Relaxed structures from a DFT study of interstitial H in amorphous Ga2O3

They can include metastable forms and reference structures, such as a clean host or a free molecule. Learned potentials proposed many of the starting structures, and made any amorphous part.

A periodic cell (Ga72HO108, charge -1), relaxed in HSE06:
181
Lattice="12.8758 0 0 0 12.8758 0 0 0 12.8758" pbc="T T T"
O 0.05 3.119 0.062
Ga 1.109 7.628 0.097
O 2.537 8.879 0.137
Ga 11.103 9.435 0.143
O 1.682 0.802 0.184
O 2.972 3.477 0.206
O 7.974 6.241 0.259
O 1.184 11.067 0.33
Ga 11.349 2.22 0.722
Ga 3.897 7.875 0.737
Ga 1.528 2.469 0.906
O 2.636 6.513 0.875
O 12.666 8.732 0.901
O 8.31 12.044 0.949
O 11.985 0.448 1.014
Ga 4.767 3.141 0.983
Ga 6.78 7.453 0.993
O 4.615 1.256 1.181
O 10.77 4.339 1.17
Ga 6.923 10.804 1.165
O 9.541 2.052 1.438
O 6.405 4.045 1.387
O 7.577 9.077 1.373
Ga 12.234 5.407 1.5
O 10.399 9.361 1.872
Ga 8.856 0.481 2.115
O 4.677 8.833 2.106
Ga 1.254 10.566 2.095
Ga 2.685 5.231 2.205
O 5.564 11.487 2.18
O 5.92 6.506 2.28
O 0.838 4.849 2.487
Ga 5.478 0.405 2.588
O 11.747 2.349 2.637
O 3.859 3.791 2.55
O 11.442 6.705 2.56
Ga 11.937 8.473 2.641
O 7.183 1.106 2.745
O 2.745 11.304 2.732
O 1.566 2.351 2.763
Ga 8.841 9.219 2.821
Ga 11.957 0.245 2.877
Ga 6.937 4.888 2.948
Ga 9.983 3.221 2.982
O 8.818 4.737 3.025
O 0.958 8.89 3.059
Ga 4.227 10.425 3.122
O 12.78 11.399 3.146
O 10.156 12.778 3.302
O 3.405 6.36 3.523
Ga 4.909 7.533 3.518
Ga 0.111 3.386 3.554
Ga 10.095 5.994 3.646
O 8.878 7.522 3.595
O 8.032 10.659 3.56
Ga 3.175 2.488 3.797
O 4.42 1.034 3.957
O 11.193 4.382 4.038
H 6.866 5.974 4.177
O 6.433 3.583 4.305
Ga 7.39 1.989 4.418
O 9.231 2.151 4.404
O 3.735 8.91 4.432
O 11.36 9.109 4.364
Ga 1.972 8.458 4.526
O 12.224 0.873 4.654
O 6.168 8.299 4.667
Ga 12.555 10.464 4.771
O 4.685 11.229 4.841
Ga 7.639 7.18 5.032
Ga 10.336 0.69 5.087
O 6.917 0.331 5.243
O 2.281 1.403 5.16
O 3.053 3.852 5.205
Ga 7.76 11.448 5.159
O 0.368 3.798 5.342
Ga 3.245 5.672 5.279
Ga 3.607 12.783 5.338
O 10.737 6.447 5.384
O 1.819 6.908 5.485
O 1.079 9.589 5.685
Ga 5.193 9.611 5.695
O 5.022 5.956 5.763
Ga 10.469 8.226 5.751
Ga 11.803 4.923 5.873
O 9.294 12.121 5.946
Ga 0.554 0.19 5.951
Ga 6.274 4.47 6.011
O 7.837 5.528 6.107
O 8.659 8.355 6.098
O 12.035 11.649 6.061
O 2.084 11.962 6.057
Ga 1.709 2.843 6.208
O 6.819 10.402 6.399
O 6.805 2.719 6.711
Ga 6.274 0.879 6.872
O 10.362 1.361 6.892
O 4.523 0.412 7.031
O 0.554 1.567 7.165
O 12.788 5.965 7.239
O 4.584 8.64 7.158
O 11.207 9.118 7.169
Ga 1.867 10.403 7.212
Ga 1.367 7.061 7.298
O 10.997 4.188 7.447
Ga 7.527 9.063 7.529
Ga 9.292 0.031 7.643
O 2.964 6.132 7.618
Ga 5.031 6.828 7.583
O 6.904 7.3 7.843
Ga 11.636 10.864 7.769
O 2.357 3.195 7.911
O 5.226 4.868 7.943
Ga 8.254 5.978 7.853
O 7.631 0.643 8.089
O 0.53 11.322 8.14
Ga 10.983 2.499 8.177
O 1.416 8.662 8.208
O 3.463 10.773 8.191
O 9.88 6.614 8.345
Ga 7.74 2.652 8.425
Ga 3.388 4.572 8.434
Ga 11.538 5.641 8.61
Ga 3.881 12.539 8.626
O 10.468 12.007 8.696
O 7.726 4.506 8.796
Ga 10.53 8.43 8.795
O 8.911 9.278 8.75
Ga 1.245 1.99 8.902
Ga 4.557 9.333 8.97
O 6.402 9.864 9.097
O 2.252 0.381 9.226
O 9.387 2.309 9.248
O 12.303 2.278 9.399
O 11.916 7.393 9.442
O 6.156 2.556 9.457
O 4.746 7.453 9.46
Ga 5.93 4.391 9.626
O 11.639 9.946 9.601
Ga 0.409 8.956 9.8
Ga 1.001 12.002 9.754
O 5.224 12.595 9.899
O 3.972 4.352 10.135
O 12.3 4.974 10.221
Ga 7.857 9.696 10.222
O 1.474 10.409 10.509
O 1.533 2.901 10.55
Ga 10.773 11.643 10.611
O 4.157 9.788 10.754
O 12.582 12.668 10.817
Ga 5.755 1.542 10.935
Ga 5.877 7.253 10.857
Ga 12.608 3.288 10.996
O 6.379 5.493 11.024
O 7.603 8.035 11.008
O 8.991 10.855 10.973
Ga 9.155 1.936 11.086
Ga 11.965 6.623 11.214
O 0.672 7.799 11.195
Ga 5.156 11.254 11.156
O 3.92 1.438 11.3
Ga 3.196 3.161 11.273
O 7.424 0.956 11.425
O 10.148 5.801 11.359
O 9.87 0.282 11.462
O 10.822 2.793 11.761
O 8.407 3.536 11.927
Ga 8.99 7.134 11.862
O 10.476 8.191 11.867
Ga 2.562 10.351 11.967
Ga 8.269 12.255 11.952
O 5.552 3.158 12.105
O 6.655 11.018 12.16
O 11.374 11.046 12.322
Ga 9.956 4.35 12.404
O 3.825 11.655 12.422
Ga 6.916 4.426 12.502
O 5.396 7.628 12.605
Ga 12.822 12.285 12.635
Ga 3.423 0.483 12.825
O 12.805 6.135 12.847

A periodic cell (Ga72HO108, charge +1), relaxed in r2SCAN:
181
Lattice="12.8758 0 0 0 12.8758 0 0 0 12.8758" pbc="T T T"
O 1.743 0.865 0.044
O 12.692 6.218 0.017
O 12.86 3.148 0.073
Ga 1.06 7.673 0.125
Ga 11.082 9.511 0.176
O 7.791 6.242 0.33
O 2.524 8.966 0.266
O 1.202 11.15 0.319
O 2.82 3.591 0.352
Ga 11.259 2.266 0.728
Ga 3.822 7.818 0.748
O 2.525 6.502 0.766
Ga 1.444 2.436 0.898
O 12.677 8.858 0.936
O 12.039 0.536 1.034
O 8.293 12.077 0.973
Ga 4.721 3.178 1.085
Ga 6.948 10.792 1.142
O 4.688 1.3 1.155
O 10.686 4.355 1.193
Ga 6.608 7.475 1.215
H 7.386 2.92 1.434
O 7.583 9.052 1.371
O 9.453 2.075 1.506
O 6.745 3.658 1.472
Ga 12.168 5.406 1.518
O 10.395 9.395 1.908
Ga 2.612 5.114 2.005
Ga 1.232 10.46 2.028
O 4.866 8.544 2.115
O 5.553 11.435 2.141
Ga 8.849 0.463 2.206
O 0.787 4.817 2.461
Ga 5.485 0.367 2.584
O 3.926 3.8 2.631
O 11.407 6.726 2.592
O 11.713 2.385 2.656
O 6.204 6.335 2.675
Ga 11.924 8.487 2.672
O 2.779 11.098 2.665
O 7.17 1.129 2.818
O 1.554 2.326 2.765
Ga 8.841 9.236 2.831
Ga 12.003 0.255 2.891
Ga 7.062 4.747 2.979
Ga 10.008 3.212 3.084
O 0.932 8.829 3.072
Ga 4.283 10.286 3.091
O 12.831 11.407 3.135
O 8.862 4.748 3.158
O 10.198 12.775 3.337
O 3.292 6.297 3.36
Ga 0.109 3.384 3.583
O 8.837 7.526 3.614
O 8.029 10.679 3.563
Ga 10.119 6.031 3.742
Ga 4.884 7.323 3.738
Ga 3.161 2.451 3.803
O 4.395 0.99 3.935
O 11.214 4.404 4.119
O 6.413 3.642 4.316
O 3.756 8.82 4.397
O 11.366 9.152 4.393
O 9.228 2.14 4.472
Ga 1.966 8.443 4.515
Ga 7.381 1.994 4.565
O 12.265 0.921 4.67
O 6.195 8.369 4.656
Ga 12.591 10.5 4.77
O 4.67 11.195 4.799
Ga 10.387 0.683 5.127
Ga 3.126 5.609 5.105
Ga 7.693 7.44 5.095
O 2.257 1.374 5.173
O 3.117 3.795 5.242
Ga 7.798 11.436 5.183
O 6.902 0.268 5.254
Ga 3.604 12.743 5.309
O 0.438 3.841 5.359
O 4.926 6.099 5.503
O 10.752 6.492 5.46
O 1.787 6.88 5.468
O 1.096 9.584 5.692
Ga 5.199 9.651 5.704
O 7.72 5.691 5.82
Ga 10.551 8.285 5.82
Ga 11.856 4.945 5.923
Ga 0.587 0.22 5.992
Ga 6.184 4.53 5.986
O 9.322 12.124 5.981
O 8.74 8.534 6.149
O 12.061 11.687 6.07
O 2.115 11.957 6.116
Ga 1.72 2.821 6.24
O 6.802 10.454 6.441
O 6.849 2.647 6.575
Ga 6.281 0.799 6.887
O 10.395 1.385 6.93
O 4.512 0.408 7.016
O 4.518 8.708 7.143
O 0.573 1.587 7.245
O 11.26 9.171 7.241
Ga 1.859 10.382 7.239
O 12.821 5.98 7.3
Ga 1.386 7.092 7.301
O 11.033 4.199 7.481
Ga 4.958 6.908 7.493
Ga 8.28 6.074 7.635
O 3.018 6.212 7.629
Ga 7.512 9.154 7.602
Ga 9.319 0.046 7.67
O 5.246 4.894 7.693
O 6.875 7.357 7.671
Ga 11.667 10.922 7.799
O 2.419 3.196 7.918
O 7.639 0.646 8.125
Ga 11.084 2.505 8.217
O 9.874 6.673 8.237
O 1.412 8.681 8.239
O 0.559 11.373 8.165
Ga 7.841 2.659 8.289
O 3.436 10.77 8.258
O 7.746 4.531 8.442
Ga 3.401 4.614 8.373
Ga 11.516 5.684 8.641
Ga 3.801 12.545 8.566
O 10.496 12.053 8.731
Ga 10.508 8.495 8.838
O 8.87 9.29 8.848
Ga 1.331 2.08 9.012
Ga 4.529 9.339 9.002
O 6.374 9.915 9.144
O 9.423 2.363 9.237
O 2.292 0.445 9.342
O 6.277 2.644 9.401
Ga 6.036 4.492 9.414
O 4.771 7.472 9.421
O 12.392 2.349 9.491
O 11.845 7.426 9.495
O 11.645 9.999 9.659
Ga 0.406 9.001 9.84
Ga 1.012 12.041 9.793
O 5.189 12.583 9.837
O 4.141 4.467 10.011
O 12.215 5.04 10.293
Ga 7.822 9.772 10.324
O 1.511 10.438 10.522
Ga 5.808 1.335 10.582
O 1.68 3.121 10.609
Ga 10.79 11.693 10.641
O 6.63 5.618 10.73
O 4.182 9.721 10.835
O 12.571 12.717 10.823
Ga 5.843 7.288 10.877
O 9.018 10.918 11.003
Ga 9.132 2.004 11.069
Ga 12.675 3.399 11.052
Ga 5.167 11.219 11.138
O 0.632 7.848 11.232
O 7.51 8.158 11.16
Ga 11.851 6.7 11.273
O 7.392 0.997 11.41
O 4.2 1.77 11.39
Ga 3.371 3.499 11.393
O 10.003 5.872 11.4
O 9.872 0.362 11.49
O 10.74 2.859 11.78
O 8.274 3.576 11.959
Ga 8.883 7.213 11.973
O 10.418 8.231 11.953
Ga 2.557 10.409 12.02
Ga 8.301 12.322 11.981
O 6.684 11.022 12.123
O 3.831 11.775 12.31
Ga 9.864 4.391 12.415
Ga 6.873 4.706 12.381
O 11.354 11.131 12.379
O 5.145 4.111 12.456
Ga 12.831 12.35 12.64
Ga 3.505 0.623 12.711
O 5.325 7.369 12.677

A periodic cell (Ga72HO108, charge +1), relaxed in HSE06:
181
Lattice="12.8758 0 0 0 12.8758 0 0 0 12.8758" pbc="T T T"
O 12.698 6.21 0.008
O 1.755 0.859 0.071
O 12.864 3.127 0.06
Ga 1.06 7.669 0.112
O 2.524 8.954 0.234
Ga 11.082 9.488 0.181
O 2.826 3.583 0.334
O 7.779 6.246 0.32
O 1.176 11.138 0.332
Ga 11.269 2.264 0.736
Ga 3.821 7.824 0.739
O 2.527 6.509 0.777
Ga 1.452 2.438 0.895
O 12.671 8.829 0.937
O 12.029 0.525 1.042
O 8.287 12.093 0.973
Ga 4.712 3.185 1.075
O 4.693 1.308 1.16
O 10.701 4.351 1.19
Ga 6.603 7.481 1.21
Ga 6.95 10.804 1.153
O 7.573 9.06 1.381
O 9.466 2.084 1.517
H 7.357 2.919 1.456
O 6.732 3.664 1.485
Ga 12.167 5.417 1.514
O 10.4 9.387 1.913
Ga 2.61 5.127 2.015
O 4.862 8.545 2.106
Ga 1.234 10.49 2.054
Ga 8.848 0.478 2.201
O 5.566 11.445 2.166
O 0.787 4.825 2.451
Ga 5.486 0.38 2.591
O 3.91 3.805 2.615
O 11.414 6.726 2.595
O 2.797 11.109 2.642
O 11.723 2.382 2.663
O 6.216 6.347 2.677
Ga 11.931 8.486 2.675
O 7.172 1.139 2.823
O 1.558 2.347 2.762
Ga 8.843 9.232 2.828
Ga 11.99 0.255 2.901
Ga 7.067 4.754 2.98
Ga 10.016 3.215 3.084
O 0.934 8.854 3.079
Ga 4.287 10.299 3.101
O 8.868 4.752 3.15
O 12.832 11.416 3.154
O 10.187 12.793 3.338
O 3.305 6.302 3.365
Ga 0.114 3.398 3.572
O 8.844 7.53 3.62
O 8.044 10.671 3.571
Ga 10.124 6.03 3.738
Ga 4.888 7.336 3.726
Ga 3.158 2.459 3.802
O 4.389 0.995 3.935
O 11.217 4.406 4.112
O 6.428 3.655 4.324
O 3.76 8.829 4.383
O 11.382 9.144 4.398
O 9.229 2.152 4.476
Ga 1.974 8.452 4.516
Ga 7.385 2.003 4.567
O 12.251 0.9 4.681
O 6.192 8.365 4.66
Ga 12.595 10.494 4.78
O 4.655 11.195 4.814
Ga 10.377 0.7 5.13
Ga 3.14 5.619 5.105
Ga 7.694 7.441 5.093
O 2.264 1.383 5.169
O 3.102 3.808 5.229
Ga 7.808 11.444 5.178
O 6.908 0.275 5.253
Ga 3.599 12.756 5.319
O 0.428 3.834 5.352
O 4.93 6.1 5.514
O 10.761 6.487 5.452
O 1.81 6.894 5.474
O 1.116 9.596 5.689
Ga 5.21 9.655 5.704
O 7.72 5.698 5.82
Ga 10.553 8.277 5.813
Ga 11.858 4.942 5.921
Ga 0.574 0.215 6.003
Ga 6.19 4.54 5.991
O 9.322 12.144 5.976
O 8.746 8.521 6.148
O 12.072 11.669 6.085
O 2.107 11.972 6.121
Ga 1.716 2.823 6.231
O 6.819 10.447 6.426
O 6.846 2.649 6.575
Ga 6.283 0.807 6.881
O 10.4 1.385 6.944
O 4.518 0.405 7.023
O 4.535 8.714 7.142
O 0.585 1.587 7.239
O 11.258 9.162 7.235
Ga 1.857 10.392 7.243
O 12.825 5.983 7.293
Ga 1.392 7.091 7.303
O 11.051 4.196 7.481
Ga 4.961 6.914 7.494
Ga 8.28 6.073 7.634
O 3.02 6.221 7.645
Ga 7.518 9.147 7.593
Ga 9.324 0.046 7.67
O 5.242 4.895 7.693
O 6.879 7.354 7.663
Ga 11.669 10.907 7.808
O 2.406 3.212 7.908
O 7.645 0.652 8.11
Ga 11.073 2.511 8.229
O 9.878 6.657 8.229
O 1.398 8.682 8.234
O 0.556 11.366 8.177
Ga 7.833 2.659 8.29
O 3.438 10.77 8.251
O 7.733 4.529 8.428
Ga 3.399 4.617 8.37
Ga 11.525 5.68 8.635
Ga 3.799 12.541 8.569
O 10.482 12.028 8.728
Ga 10.515 8.476 8.824
O 8.876 9.261 8.841
Ga 1.331 2.081 8.999
Ga 4.547 9.347 8.999
O 6.392 9.911 9.126
O 9.413 2.373 9.242
O 2.283 0.44 9.333
O 6.275 2.642 9.401
Ga 6.029 4.487 9.408
O 4.787 7.482 9.418
O 12.393 2.34 9.486
O 11.836 7.409 9.499
O 11.645 9.983 9.651
Ga 0.409 9.003 9.84
Ga 1.005 12.041 9.799
O 5.179 12.583 9.847
O 4.136 4.453 10.004
O 12.207 5.026 10.29
Ga 7.831 9.752 10.302
O 1.507 10.442 10.531
Ga 5.808 1.334 10.579
O 1.679 3.112 10.597
Ga 10.771 11.683 10.639
O 6.622 5.61 10.725
O 4.191 9.736 10.82
O 12.559 12.691 10.834
Ga 5.847 7.281 10.877
Ga 12.68 3.388 11.045
O 8.991 10.921 10.991
Ga 9.13 1.998 11.072
O 0.62 7.843 11.225
O 7.511 8.151 11.155
Ga 5.159 11.227 11.155
Ga 11.85 6.686 11.27
O 7.391 0.999 11.402
O 4.207 1.764 11.398
Ga 3.368 3.484 11.382
O 10.007 5.863 11.418
O 9.856 0.349 11.478
O 10.737 2.843 11.789
O 8.278 3.574 11.969
Ga 8.881 7.202 11.97
O 10.409 8.218 11.961
Ga 2.542 10.419 12.031
Ga 8.284 12.319 11.977
O 6.667 11.048 12.147
O 3.815 11.776 12.314
Ga 9.871 4.376 12.419
Ga 6.876 4.702 12.374
O 11.33 11.107 12.375
O 5.156 4.104 12.451
Ga 12.792 12.323 12.649
Ga 3.509 0.625 12.724
O 5.324 7.376 12.673

A periodic cell (Ga72HO108, charge +1), relaxed in r2SCAN:
181
Lattice="12.8758 0 0 0 12.8758 0 0 0 12.8758" pbc="T T T"
O 1.64 0.866 0.012
O 12.717 6.248 0.024
O 0.003 3.253 0.073
O 2.958 3.507 0.13
Ga 1.1 7.65 0.131
Ga 11.123 9.512 0.207
O 7.953 6.216 0.334
O 2.53 8.957 0.278
O 1.22 11.156 0.285
Ga 11.254 2.36 0.753
Ga 1.493 2.503 0.802
O 2.591 6.508 0.82
Ga 3.865 7.863 0.806
Ga 4.706 3.109 0.886
O 10.583 4.516 0.96
O 12.738 8.881 0.978
O 8.249 12.072 0.981
O 12.043 0.619 1.083
O 4.567 1.236 1.135
O 6.295 4.083 1.236
Ga 6.753 7.383 1.172
Ga 6.917 10.761 1.158
O 7.581 9.032 1.4
Ga 12.167 5.329 1.458
O 9.515 2.091 1.559
H 9.06 4.893 1.855
O 10.401 9.272 1.912
Ga 1.216 10.319 1.944
Ga 2.654 5.217 2.142
Ga 8.796 0.503 2.167
O 4.796 8.649 2.189
O 5.527 11.434 2.153
O 0.829 4.836 2.449
Ga 5.446 0.367 2.544
O 3.866 3.781 2.504
O 11.692 2.798 2.601
O 11.448 6.627 2.632
O 1.603 2.281 2.659
O 6.266 6.467 2.741
Ga 11.947 8.409 2.705
O 2.684 11.035 2.703
Ga 11.944 0.03 2.826
O 7.115 1.146 2.784
Ga 6.82 4.718 2.833
O 8.736 4.713 2.773
Ga 8.846 9.203 2.849
O 0.946 8.715 3.095
Ga 4.237 10.317 3.118
O 12.785 11.264 3.067
Ga 9.958 3.155 3.212
O 10.14 12.72 3.29
Ga 0.282 3.317 3.504
O 3.365 6.339 3.458
O 8.014 10.628 3.581
Ga 3.191 2.466 3.74
Ga 4.915 7.423 3.743
O 8.843 7.477 3.669
O 4.406 1.014 3.939
Ga 10.15 6.109 3.855
O 6.445 3.662 4.275
O 10.697 4.433 4.409
O 11.342 9.17 4.385
O 12.242 0.908 4.483
Ga 7.31 1.954 4.534
O 9.158 2.036 4.466
O 3.752 8.836 4.504
Ga 1.969 8.436 4.558
O 6.204 8.388 4.731
Ga 12.597 10.479 4.766
O 4.652 11.212 4.817
Ga 10.376 0.588 5.088
O 2.217 1.415 5.102
O 3.029 3.843 5.156
Ga 3.179 5.665 5.221
Ga 7.679 7.424 5.163
Ga 7.763 11.405 5.189
O 6.87 0.244 5.252
O 0.305 3.839 5.262
Ga 3.6 12.765 5.321
O 10.929 6.622 5.499
O 1.765 6.873 5.496
O 5.002 6.061 5.566
O 1.079 9.59 5.707
O 7.794 5.657 5.847
Ga 5.167 9.665 5.755
Ga 0.587 0.261 5.855
Ga 10.551 8.363 5.856
Ga 6.232 4.523 5.998
Ga 11.774 4.941 5.956
O 12.043 11.74 6.001
O 9.307 12.068 5.974
O 2.079 11.978 6.056
Ga 1.662 2.877 6.161
O 8.74 8.569 6.156
O 6.819 2.66 6.547
O 6.777 10.463 6.48
Ga 6.249 0.791 6.886
O 10.401 1.337 6.861
O 4.481 0.423 7.021
O 0.498 1.622 7.109
O 4.542 8.671 7.195
Ga 1.865 10.412 7.231
Ga 1.368 7.061 7.327
O 11.264 9.235 7.27
O 12.869 5.863 7.357
O 10.95 4.214 7.506
Ga 5.01 6.876 7.544
Ga 9.303 0.038 7.649
O 3.033 6.176 7.579
Ga 7.514 9.156 7.63
O 5.253 4.867 7.747
Ga 8.308 6.033 7.694
O 6.916 7.334 7.669
O 2.357 3.202 7.847
Ga 11.645 10.986 7.765
O 7.63 0.642 8.076
Ga 11.015 2.49 8.149
O 0.53 11.349 8.149
O 9.903 6.694 8.227
O 1.426 8.666 8.233
O 3.456 10.78 8.223
Ga 7.781 2.631 8.31
Ga 3.391 4.576 8.343
O 7.73 4.514 8.525
Ga 3.845 12.555 8.626
Ga 11.515 5.679 8.665
O 10.469 12.05 8.735
Ga 1.238 2.026 8.871
Ga 10.528 8.523 8.866
O 8.874 9.28 8.878
Ga 4.533 9.32 9.018
O 2.224 0.42 9.2
O 9.396 2.296 9.196
O 6.384 9.877 9.16
O 12.32 2.303 9.396
O 6.201 2.576 9.358
Ga 5.98 4.417 9.478
O 4.808 7.429 9.464
O 11.894 7.444 9.471
O 11.641 10.006 9.714
Ga 0.417 9.006 9.825
Ga 0.991 12.035 9.775
O 5.235 12.586 9.861
O 4.049 4.376 10.012
O 12.221 5.025 10.31
Ga 7.812 9.744 10.36
O 1.556 2.997 10.501
O 1.533 10.439 10.482
Ga 10.81 11.643 10.677
Ga 5.755 1.521 10.825
O 4.181 9.718 10.827
O 12.564 12.699 10.831
O 6.481 5.497 10.886
Ga 5.859 7.237 10.938
Ga 9.141 1.91 11.031
Ga 12.623 3.329 10.989
O 9.049 10.836 11.073
Ga 5.17 11.238 11.131
O 3.903 1.449 11.194
Ga 3.252 3.204 11.185
O 10.001 5.928 11.16
O 0.666 7.869 11.239
O 7.531 8.097 11.157
Ga 11.894 6.734 11.261
O 7.408 0.931 11.375
O 9.877 0.3 11.502
O 10.815 2.789 11.719
O 8.388 3.523 11.812
O 5.507 3.15 11.991
Ga 8.946 7.201 11.966
O 10.509 8.189 11.995
Ga 2.564 10.371 11.986
Ga 8.287 12.268 11.982
Ga 9.955 4.413 12.117
O 6.683 10.949 12.122
Ga 6.887 4.404 12.365
O 3.853 11.677 12.391
O 11.373 11.157 12.463
Ga 3.395 0.501 12.72
Ga 12.865 12.413 12.665
O 5.365 7.36 12.752

A periodic cell (Ga72HO108, charge +1), relaxed in HSE06:
181
Lattice="12.8758 0 0 0 12.8758 0 0 0 12.8758" pbc="T T T"
O 1.649 0.846 0.032
O 12.729 6.244 0.015
O 0.009 3.219 0.062
O 2.955 3.489 0.12
Ga 1.103 7.654 0.118
O 2.539 8.937 0.24
Ga 11.132 9.501 0.207
O 7.975 6.234 0.35
O 1.212 11.138 0.292
Ga 11.277 2.338 0.757
Ga 1.497 2.486 0.802
O 2.595 6.51 0.828
Ga 3.87 7.859 0.793
Ga 4.694 3.104 0.881
O 10.617 4.497 1.006
O 12.741 8.871 0.981
O 8.241 12.086 0.972
O 12.04 0.589 1.084
O 4.567 1.235 1.141
O 6.263 4.11 1.232
Ga 6.764 7.388 1.169
Ga 6.915 10.773 1.153
O 7.571 9.044 1.411
O 9.521 2.098 1.541
Ga 12.173 5.366 1.465
H 8.987 4.938 1.861
O 10.405 9.284 1.914
Ga 1.214 10.346 1.967
Ga 2.65 5.219 2.145
Ga 8.79 0.52 2.151
O 4.779 8.662 2.179
O 5.539 11.442 2.167
O 0.821 4.842 2.447
O 3.848 3.778 2.494
Ga 5.447 0.374 2.551
O 11.698 2.721 2.62
O 11.456 6.657 2.628
O 1.6 2.297 2.659
O 6.26 6.477 2.733
Ga 11.954 8.434 2.707
O 2.696 11.051 2.692
Ga 11.93 0.035 2.838
O 7.114 1.156 2.782
Ga 6.79 4.723 2.836
O 8.702 4.716 2.771
Ga 8.848 9.207 2.844
O 0.95 8.742 3.106
Ga 4.238 10.33 3.121
O 12.779 11.269 3.084
Ga 9.961 3.173 3.168
O 10.124 12.754 3.285
Ga 0.271 3.327 3.493
O 3.382 6.335 3.455
O 8.029 10.623 3.594
Ga 3.183 2.464 3.741
Ga 4.911 7.447 3.716
O 8.844 7.481 3.668
Ga 10.161 6.129 3.844
O 4.397 1.012 3.937
O 6.437 3.668 4.28
O 10.727 4.452 4.349
O 11.354 9.165 4.392
O 12.224 0.873 4.51
Ga 7.315 1.97 4.524
O 9.159 2.077 4.453
O 3.755 8.844 4.493
Ga 1.976 8.441 4.564
O 6.196 8.37 4.736
Ga 12.602 10.474 4.78
O 4.645 11.209 4.826
Ga 10.355 0.631 5.08
O 2.22 1.418 5.102
O 3.011 3.848 5.143
O 6.877 0.261 5.247
Ga 3.195 5.662 5.208
Ga 7.677 7.416 5.161
Ga 7.771 11.418 5.187
O 0.296 3.83 5.253
Ga 3.596 12.77 5.326
O 10.919 6.615 5.494
O 1.801 6.88 5.507
O 4.998 6.044 5.593
O 1.097 9.596 5.708
Ga 5.176 9.663 5.753
Ga 0.574 0.247 5.873
Ga 11.775 4.941 5.941
O 7.785 5.658 5.855
Ga 10.55 8.357 5.852
Ga 6.23 4.525 6.01
O 12.06 11.713 6.028
O 9.308 12.099 5.959
O 2.077 11.985 6.06
Ga 1.656 2.874 6.154
O 8.741 8.548 6.156
O 6.793 10.452 6.464
O 6.813 2.672 6.551
Ga 6.252 0.808 6.877
O 10.394 1.353 6.867
O 4.491 0.419 7.021
O 0.508 1.619 7.107
O 4.559 8.674 7.197
Ga 1.866 10.417 7.237
O 12.865 5.88 7.337
Ga 1.379 7.059 7.333
O 11.257 9.225 7.266
O 10.967 4.215 7.492
Ga 9.311 0.041 7.642
O 3.033 6.189 7.624
Ga 5.006 6.875 7.552
Ga 7.516 9.147 7.622
Ga 8.302 6.033 7.697
O 6.915 7.332 7.667
O 2.34 3.22 7.84
O 5.242 4.867 7.765
Ga 11.652 10.968 7.78
O 7.639 0.656 8.057
Ga 11.002 2.502 8.155
O 9.9 6.674 8.235
O 1.412 8.667 8.229
O 3.459 10.779 8.219
O 0.535 11.342 8.162
Ga 7.775 2.636 8.315
Ga 3.384 4.577 8.353
O 7.715 4.517 8.523
Ga 3.845 12.552 8.622
Ga 11.526 5.678 8.652
O 10.462 12.037 8.726
Ga 1.235 2.025 8.861
Ga 10.53 8.506 8.854
O 8.877 9.255 8.87
Ga 4.552 9.324 9.015
O 2.224 0.418 9.196
O 9.388 2.315 9.204
O 6.4 9.876 9.152
O 12.315 2.3 9.389
O 6.203 2.576 9.363
Ga 5.969 4.411 9.483
O 4.833 7.437 9.472
O 11.887 7.433 9.471
O 11.642 9.999 9.698
Ga 0.418 9.008 9.822
Ga 0.996 12.035 9.779
O 5.225 12.585 9.865
O 4.042 4.353 10.018
O 12.226 5.018 10.294
Ga 7.825 9.726 10.345
O 1.547 2.985 10.492
O 1.529 10.44 10.491
Ga 10.802 11.642 10.67
Ga 5.755 1.516 10.823
O 4.186 9.733 10.811
O 12.565 12.683 10.835
O 6.468 5.477 10.902
Ga 5.875 7.226 10.943
Ga 9.146 1.914 11.035
Ga 12.616 3.323 10.981
O 9.032 10.846 11.052
Ga 5.168 11.242 11.135
O 3.906 1.441 11.204
Ga 3.235 3.183 11.179
O 10.027 5.909 11.213
O 0.656 7.865 11.231
O 7.547 8.084 11.153
Ga 11.901 6.718 11.253
O 7.412 0.934 11.366
O 9.872 0.297 11.489
O 10.815 2.791 11.731
O 8.397 3.518 11.848
O 5.516 3.122 12.001
Ga 8.962 7.197 11.972
O 10.511 8.189 11.996
Ga 2.564 10.371 11.987
Ga 8.281 12.271 11.972
O 6.675 10.963 12.13
Ga 9.959 4.399 12.173
Ga 6.877 4.372 12.364
O 11.367 11.139 12.447
O 3.848 11.674 12.389
Ga 3.4 0.496 12.729
Ga 12.854 12.388 12.665
O 5.379 7.37 12.752
